Relaxed structures from a DFT study of these cases:
- an O vacancy with added H near the interface of amorphous Al2O3 on amorphous InGaZnO4
- an O vacancy near the interface of amorphous Al2O3 on amorphous InGaZnO4

They can include metastable forms and reference structures, such as a clean host or a free molecule. Learned potentials proposed many of the starting structures, and made any amorphous part.

A periodic cell (Al52Ga20HIn20O157Zn20, charge +1), relaxed in HSE06:
270
Lattice="11 0 0 0 11 0 0 0 25.6374" pbc="T T T"
O 7.571 9.476 0.201
O 0.247 9.906 0.204
Ga 8.299 3.755 0.294
In 2.577 3.957 0.491
O 5.684 7.2 0.615
Zn 6.917 0.237 0.661
Zn 3.527 0.559 0.656
In 3.567 7.529 1.046
In 9.396 9.078 1.028
Ga 5.678 5.317 1.05
O 8.98 5.325 1.065
In 10.953 6.132 1.137
O 1.383 7.717 1.099
O 5.828 3.23 1.157
O 3.828 5.406 1.278
O 3.046 2.21 1.639
O 9.075 2.681 1.603
Zn 10.986 2.882 1.604
O 3.32 9.835 1.588
O 0.374 0.948 1.706
Zn 1.441 9.657 1.801
O 0.922 4.468 2.163
O 5.811 0.298 2.331
O 9.64 7.538 2.49
O 8.777 10.573 2.459
Ga 5.792 2.123 2.555
O 6.37 5.576 2.834
Zn 8.435 5.804 2.913
O 4.284 7.714 3.045
Ga 10.344 0.295 3.064
Ga 2.829 2.03 3.439
Zn 8.848 2.864 3.507
O 0.386 9.728 3.467
In 4.236 9.894 3.471
O 1.037 6.701 3.672
O 7.144 2.089 3.811
O 4.587 2.685 3.869
Ga 10.731 7.974 3.917
Zn 4.977 4.694 3.953
Ga 1.331 4.866 3.959
In 7.35 10.924 4.106
O 2.887 0.373 4.182
O 9.32 4.556 4.244
Zn 2.86 7.105 4.2
In 6.009 7.341 4.243
O 1.607 3.012 4.347
O 5.994 9.399 4.414
O 10.1 1.452 4.472
O 3.196 5.183 4.562
O 7.888 6.908 4.96
Zn 1.556 10.172 5.029
O 2.913 8.818 5.066
Ga 5.713 2.444 5.476
O 6.162 4.252 5.509
O 8.709 10.093 5.49
Zn 0.135 2.973 5.672
O 10.602 8.133 5.705
O 6.563 0.909 5.918
O 0.861 4.943 5.897
In 8.264 5.025 5.929
O 5.042 6.846 6.074
In 2.792 4.108 6.408
In 9.764 0.544 6.466
In 8.627 8.236 6.512
O 4.149 2.404 6.573
Zn 0.26 6.585 6.704
O 0.81 10.747 6.744
In 3.85 8.319 6.841
Zn 2.749 0.985 6.998
O 9.758 2.604 7.039
O 1.513 2.58 7.181
O 4.118 10.428 7.178
Zn 5.657 5.396 7.308
O 9.371 6.344 7.35
O 1.701 7.732 7.612
In 6.4 10.839 7.627
O 7.459 4.426 7.746
O 7.058 8.828 7.77
Ga 0.84 9.356 7.984
O 8.453 0.438 8.142
O 4.017 4.532 8.074
In 8.102 2.568 8.508
Ga 4.415 2.703 8.539
O 6.098 1.928 8.648
O 10.16 9.106 8.72
In 0.232 3.045 8.788
O 4.158 8.351 8.914
O 3.313 1.187 9.036
Zn 8.526 5.54 8.996
Ga 3.877 10.272 9.049
O 5.972 6.11 9.208
O 2.016 9.8 9.419
Zn 2.302 7.542 9.528
O 10.965 1.146 9.594
O 9.434 3.808 9.643
In 6.224 8.156 9.561
O 5.663 10.439 9.661
O 1.625 3.956 10.019
In 9.389 10.922 9.978
Zn 1.69 0.586 10.116
Ga 4.716 5.228 10.194
Ga 10.008 7.921 10.19
O 8.373 7.046 10.256
O 4.495 3.384 10.386
O 0.538 6.97 10.437
Zn 6.128 1.222 10.531
O 8.095 1.484 10.601
O 3.306 6.4 10.711
Ga 2.818 3.089 11.182
O 9.784 9.396 11.352
In 1.116 5.345 11.634
O 5.663 8.49 11.621
O 2.198 1.461 11.72
In 9.21 2.833 11.725
O 5.532 5.754 11.982
Zn 7.6 6.275 11.983
Ga 4.4 7.221 12.005
H 3.277 9.774 12.132
O 5.365 1.048 12.282
O 10.95 3.685 12.3
O 8.151 4.503 12.432
O 2.798 4.319 12.528
Zn 5.285 10.16 12.489
O 10.15 1.068 12.829
Ga 0.968 1.31 13.07
Ga 9.874 8.986 13.141
O 8.352 7.775 13.218
Zn 4.388 4.735 13.424
O 3.369 7.505 13.437
Ga 2.356 9.197 13.361
O 0.604 8.326 13.494
Ga 5.997 1.952 13.713
O 0.494 5.67 13.678
O 7.831 2.151 13.83
O 5.899 3.754 14.044
O 1.538 10.8 13.959
Al 0.053 4.021 14.089
Al 7.775 4.028 14.079
O 6.37 10.076 14.194
O 1.027 2.569 14.357
Ga 7.168 8.449 14.402
Al 0.621 7.022 14.716
O 9.45 9.876 14.689
In 9.344 1.033 14.821
O 9.446 3.834 14.889
O 7.466 5.579 15.042
O 3.15 9.254 15.137
O 4.142 5.694 15.283
Al 3.695 7.523 15.294
O 5.725 7.565 15.325
O 5.338 1.406 15.399
O 2.025 6.792 15.704
Al 1.986 10.472 15.67
O 3.106 3.415 15.842
Al 5.826 5.664 15.836
O 10.197 7.263 15.754
Al 6.21 10.917 15.762
Al 1.433 2.544 16.097
O 0.699 4.286 16.126
Al 2.482 5.063 16.078
Al 8.643 6.435 16.096
O 8.043 8.235 16.21
Al 9.855 9.002 16.236
O 7.858 0.288 16.277
O 2.287 1.029 16.329
Al 4.614 2.741 16.416
O 0.518 9.687 16.36
O 10.547 1.87 16.468
Al 9.82 3.552 16.689
O 5.75 4.091 16.78
O 5.536 9.733 16.856
Al 6.393 8.132 17.032
O 8.929 5.114 17.229
O 8.07 2.802 17.268
O 4.001 7.665 17.328
O 6.684 6.336 17.404
Al 7.271 4.312 17.657
O 2.738 10.185 17.703
Al 7.904 1.155 17.812
O 2.545 5.232 17.849
O 4.317 1.94 17.942
Al 4.177 9.322 17.88
O 1.552 2.581 18.073
Al 1.022 9.601 18.059
Al 2.661 1.078 18.156
Al 2.744 6.885 18.349
O 10.11 9.085 18.377
O 10.329 3.501 18.505
O 1.365 7.962 18.542
Al 1.167 4.312 18.609
O 6.487 0.524 18.656
Al 10.899 1.788 18.658
O 6.755 8.453 18.748
O 0.851 0.19 18.829
O 9.335 0.815 18.766
O 0.123 5.742 18.848
Al 9.473 5.033 19.208
Al 7.219 6.741 19.198
Al 10.702 7.418 19.233
O 8.959 6.83 19.304
O 7.471 4.741 19.363
Al 5.125 1.503 19.485
O 4.558 9.341 19.642
Al 9.481 10.28 19.611
Al 6.381 9.953 19.807
O 3.348 0.88 19.885
O 3.456 6.747 19.958
O 1.868 4.255 20.329
O 0.458 1.903 20.447
O 5.941 6.373 20.375
O 5.987 2.797 20.457
O 8.006 10.153 20.489
Al 0.971 0.183 20.709
Al 6.138 4.609 20.816
Al 4.85 7.759 20.759
O 2.072 9.752 20.828
O 5.574 0.346 20.884
O 9.776 4.712 20.932
O 0.117 7.473 20.955
O 10.459 10.309 21.032
Al 3.757 10.463 20.954
Al 2.944 5.473 21.061
O 6.209 8.783 21.448
Al 1.293 3.01 21.462
O 4.361 4.557 21.639
Al 6.6 1.661 21.821
Al 0.057 5.787 21.799
Al 1.661 8.172 21.756
O 3.614 8.265 22
O 1.819 6.292 22.144
Al 7.593 9.624 22.128
O 8.26 2.349 22.238
O 7.184 4.853 22.308
Al 8.873 4.207 22.386
O 0.982 0.442 22.514
O 2.67 2.447 22.491
O 0.438 3.988 22.622
Al 10.597 10.222 22.845
O 3.856 10.942 22.75
Al 4.126 3.349 22.915
O 6.991 0.109 22.994
O 9.057 9.075 22.97
O 5.596 2.384 23.121
O 9.778 5.949 23.06
O 0.753 8.84 23.249
Al 2.444 0.844 23.292
O 5.031 6.465 23.565
Al 4.145 7.929 23.625
Al 6.573 5.768 23.706
Al 9.276 7.463 23.749
Al 5.345 10.852 23.723
Al 8.698 1.731 23.856
O 9.982 0.528 24.15
O 9.311 3.551 24.184
O 7.578 7.172 24.175
O 5.361 9.144 24.226
Al 0.1 3.924 24.315
O 4.05 3.471 24.675
O 2.825 8.064 24.749
O 2.124 0.526 24.948
Al 5.707 2.648 25.015
Al 1.032 8.393 24.991
O 6.685 4.622 25.095
O 5.19 0.815 25.218
O 7.499 1.968 25.164
O 0.998 5.125 25.205
O 10.263 7.657 25.208
Al 6.552 8.23 25.172
O 0.558 2.559 25.315
Al 0.415 0.736 25.473

A periodic cell (Al52Ga20In20O158Zn20), relaxed in r2SCAN:
270
Lattice="11 0 0 0 11 0 0 0 25.6374" pbc="T T T"
O 7.604 9.451 0.237
Ga 8.31 3.739 0.331
O 0.318 9.897 0.263
In 2.584 3.916 0.497
Zn 6.975 0.233 0.658
Zn 3.601 0.496 0.711
O 5.695 7.151 0.669
Ga 5.701 5.26 1.082
O 8.943 5.317 1.129
In 10.938 6.11 1.147
In 9.448 9.059 1.063
O 5.889 3.203 1.175
In 3.56 7.458 1.154
O 1.386 7.692 1.156
O 3.849 5.335 1.334
O 3.101 2.17 1.625
O 9.16 2.632 1.561
O 3.415 9.76 1.61
Zn 0.058 2.873 1.675
O 0.478 0.952 1.764
Zn 1.537 9.626 1.854
O 0.956 4.493 2.174
O 5.87 0.276 2.309
O 8.896 10.575 2.441
O 9.726 7.5 2.529
Ga 5.861 2.093 2.58
O 6.38 5.477 2.863
Zn 8.47 5.788 3.011
Ga 10.463 0.245 3.114
O 4.224 7.629 3.163
Ga 2.844 1.96 3.419
Zn 8.915 2.818 3.458
O 0.507 9.691 3.528
In 4.336 9.819 3.531
O 7.238 2.056 3.804
O 1.213 6.719 3.792
O 4.598 2.63 3.851
Ga 10.854 7.935 3.929
Zn 4.97 4.622 3.958
Ga 1.427 4.861 3.963
In 7.428 10.883 4.042
O 2.925 0.285 4.119
O 6.189 9.244 4.208
O 1.622 2.975 4.288
O 9.438 4.462 4.255
In 6.01 7.215 4.263
O 10.158 1.41 4.488
Zn 2.981 7.088 4.583
O 3.238 5.107 4.662
O 7.924 6.73 4.898
Zn 1.712 10.086 5.105
O 3.153 8.845 5.35
O 8.787 10.072 5.444
Ga 5.599 2.347 5.497
O 6.149 4.128 5.523
Zn 0.076 2.951 5.556
O 6.222 0.666 5.667
O 10.64 8.073 5.718
In 8.314 4.837 5.945
O 0.857 4.87 5.894
O 4.985 6.76 6.117
In 8.622 8.171 6.403
In 9.875 0.482 6.491
In 2.728 3.988 6.472
O 4.026 2.276 6.572
Zn 0.216 6.491 6.66
O 0.886 10.614 6.791
O 9.655 2.624 6.956
O 1.377 2.432 7.093
Zn 2.607 0.847 7.18
In 4.083 8.253 7.214
Zn 5.711 5.325 7.262
O 9.342 6.257 7.311
O 6.844 8.733 7.428
In 6.345 10.796 7.497
O 1.834 7.546 7.63
O 4.211 10.336 7.578
O 7.419 4.341 7.759
O 8.382 0.378 8.008
O 4.095 4.43 8.113
Ga 0.934 9.174 8.057
O 6.043 1.755 8.453
In 8.048 2.477 8.486
Ga 4.372 2.576 8.514
In 0.109 3.036 8.679
O 10.204 8.912 8.658
Zn 8.493 5.483 8.979
O 3.146 1.284 9.096
O 6.051 6.175 9.098
Zn 1.839 6.321 9.124
O 1.978 9.898 9.379
O 1.414 4.406 9.451
In 6.79 8.276 9.521
O 4.504 8.434 9.455
Ga 3.819 10.31 9.461
O 10.662 1.156 9.629
O 9.338 3.772 9.63
Ga 4.804 5.131 10.002
In 9.051 10.731 9.95
Zn 1.43 0.628 10.053
Ga 10.114 7.862 10.23
O 8.484 6.939 10.274
O 4.74 3.239 10.384
O 3.267 6.114 10.466
O 0.509 6.785 10.532
O 5.252 10.838 10.467
O 7.938 1.531 10.585
Zn 6.03 1.557 10.611
Ga 4.346 7.536 11.159
O 9.929 9.362 11.362
In 1.278 5.077 11.521
In 9.205 2.84 11.609
O 2.056 1.445 11.68
Ga 3.497 2.564 11.706
O 5.487 5.965 11.735
Zn 7.541 6.274 11.919
O 2.788 8.367 11.883
O 3.039 9.885 11.906
O 5.497 8.54 12.247
O 10.992 3.602 12.255
O 8.164 4.526 12.395
Zn 4.999 10.469 12.382
O 4.893 1.59 12.545
O 2.957 4.115 12.469
O 10.02 1.168 12.855
Ga 0.848 1.343 13.057
Zn 4.426 5.088 13.125
Ga 9.628 8.93 13.106
O 8.107 7.818 13.176
Ga 1.916 9.264 13.33
O 0.381 8.241 13.532
O 0.768 5.556 13.667
Ga 6.498 8.501 13.79
Ga 5.846 2.256 13.935
O 7.667 2.28 13.919
Al 0.096 3.984 14.034
O 5.862 4.125 14.11
Al 7.878 4.12 14.066
O 6.198 10.314 14.108
O 1.37 10.851 14.059
O 1.083 2.571 14.361
O 9.436 9.957 14.596
Al 0.56 6.919 14.696
In 9.241 1.089 14.831
O 9.506 3.813 14.845
O 3.02 9.098 14.908
O 7.55 5.61 15.064
O 4.04 5.808 15.076
O 5.685 7.597 15.294
Al 5.79 5.498 15.485
O 5.309 1.546 15.56
Al 3.674 7.546 15.554
O 1.969 6.827 15.723
O 10.144 7.202 15.677
Al 1.97 10.418 15.729
Al 6.168 10.984 15.736
O 3.083 3.455 15.879
Al 9.818 8.98 16.021
Al 1.421 2.525 16.117
Al 2.393 5.077 16.053
O 0.673 4.286 16.167
Al 8.556 6.539 16.226
O 7.811 0.343 16.279
O 2.297 1.009 16.349
O 8.175 8.338 16.399
O 0.454 9.643 16.403
O 10.54 1.888 16.482
Al 4.548 2.83 16.571
Al 9.843 3.597 16.692
O 5.681 4.21 16.787
O 5.486 9.747 16.802
Al 6.508 8.209 16.956
O 8.979 5.136 17.247
O 8.023 2.857 17.253
O 6.836 6.407 17.388
O 3.956 7.663 17.368
Al 7.261 4.421 17.617
O 2.724 10.102 17.62
Al 7.878 1.201 17.824
O 2.532 5.241 17.838
Al 4.209 9.321 17.936
O 4.26 2.005 18.061
O 1.544 2.584 18.084
Al 0.955 9.565 18.118
Al 2.619 1.061 18.199
Al 2.727 6.864 18.422
O 10.326 3.506 18.529
Al 1.16 4.316 18.635
O 1.383 7.945 18.61
O 6.459 0.534 18.672
Al 10.89 1.794 18.671
O 6.704 8.509 18.741
O 10.209 9.103 18.654
O 0.905 0.207 18.835
O 9.32 0.831 18.785
O 0.132 5.752 18.926
Al 9.462 5.036 19.236
Al 7.224 6.806 19.188
Al 10.699 7.439 19.335
O 7.47 4.737 19.356
O 8.957 6.839 19.379
Al 5.114 1.503 19.55
O 4.538 9.332 19.691
Al 9.476 10.324 19.702
Al 6.378 9.97 19.841
O 3.325 0.825 19.927
O 3.475 6.729 20.005
O 1.899 4.238 20.346
O 5.963 6.383 20.372
O 0.468 1.909 20.463
O 6.017 2.782 20.494
O 7.99 10.181 20.544
Al 0.992 0.195 20.749
Al 6.182 4.609 20.801
Al 4.866 7.741 20.81
O 5.572 0.337 20.924
O 2.046 9.726 20.869
O 9.785 4.694 20.964
Al 3.74 10.419 21.015
Al 2.966 5.45 21.1
O 0.115 7.463 21.057
O 10.444 10.403 21.126
Al 1.324 2.994 21.486
O 6.222 8.766 21.487
O 4.4 4.55 21.642
Al 0.07 5.763 21.847
Al 1.668 8.159 21.82
Al 6.629 1.639 21.859
O 3.628 8.272 22.049
O 1.847 6.268 22.19
Al 7.61 9.603 22.175
O 8.295 2.321 22.276
O 7.208 4.843 22.314
Al 8.887 4.183 22.414
O 2.719 2.45 22.508
O 1.033 0.469 22.558
O 0.466 3.97 22.649
O 3.876 10.919 22.794
Al 4.172 3.358 22.932
Al 10.633 10.242 22.91
O 6.998 0.081 23.036
O 9.082 9.064 23.011
O 5.636 2.389 23.145
O 9.789 5.921 23.111
Al 2.494 0.86 23.345
O 0.791 8.858 23.309
O 5.04 6.428 23.562
Al 6.591 5.747 23.718
Al 4.156 7.892 23.68
Al 9.284 7.447 23.781
Al 5.362 10.804 23.768
Al 8.749 1.72 23.902
O 10.032 0.519 24.216
O 9.344 3.529 24.22
O 7.585 7.153 24.213
Al 0.128 3.91 24.344
O 5.377 9.102 24.281
O 4.082 3.468 24.693
O 2.843 8.004 24.807
O 2.187 0.509 24.997
Al 5.737 2.63 25.032
Al 1.069 8.376 25.044
O 6.706 4.587 25.09
O 5.217 0.801 25.233
O 7.527 1.937 25.186
O 1.008 5.14 25.209
O 10.283 7.648 25.234
Al 6.569 8.2 25.244
O 0.635 2.559 25.351
Al 0.488 0.726 25.541
